Relaxed crystal structures

YBi2O4Cl (P4/mmm), relaxed in LDA:
{"group": "P4/mmm", "cell": {"a": 3.809, "c": 8.703}, "sites": [["Y", "1a", 0, 0, 0], ["Bi", "2h", 0.5, 0.5, 0.2838], ["O", "4i", 0, 0.5, 0.1558], ["Cl", "1b", 0, 0, 0.5]]}

YBiI6 (R3), relaxed in r2SCAN:
{"group": "R3", "cell": {"a": 7.683, "c": 21.636}, "sites": [["Bi", "3a", 0, 0, 0.1667], ["Y", "3a", 0, 0, 0.8337], ["I", "9b", 0.3398, 0.322, 0.085], ["I", "9b", 0.3381, 0.017, 0.2487]]}

YBiO2Br2 (P4mm), relaxed in r2SCAN:
{"group": "P4mm", "cell": {"a": 3.882, "c": 8.51}, "sites": [["O", "2c", 0.5, 0, 0], ["Bi", "1a", 0, 0, 0.1463], ["Y", "1b", 0.5, 0.5, 0.8673], ["Br", "1b", 0.5, 0.5, 0.3404], ["Br", "1a", 0, 0, 0.6805]]}

YBiTe3 (R3m), relaxed in r2SCAN:
{"group": "R3m", "cell": {"a": 4.4, "c": 31.962}, "sites": [["Te", "3a", 0, 0, 0], ["Bi", "3a", 0, 0, 0.4013], ["Te", "3a", 0, 0, 0.787], ["Y", "3a", 0, 0, 0.6059], ["Te", "3a", 0, 0, 0.2226]]}

YBiI6 (P-31m), relaxed in r2SCAN:
{"group": "P-31m", "cell": {"a": 7.618, "c": 7.658}, "sites": [["Bi", "1a", 0, 0, 0], ["Y", "1b", 0, 0, 0.5], ["I", "6k", 0.3164, 0, 0.256]]}

YBiO2Br2 (R3m), relaxed in r2SCAN:
{"group": "R3m", "cell": {"a": 3.907, "c": 30.772}, "sites": [["Bi", "3a", 0, 0, 0.3812], ["Y", "3a", 0, 0, 0.6196], ["O", "3a", 0, 0, 0.6925], ["O", "3a", 0, 0, 0.3045], ["Br", "3a", 0, 0, 0.1134], ["Br", "3a", 0, 0, 0.8916]]}
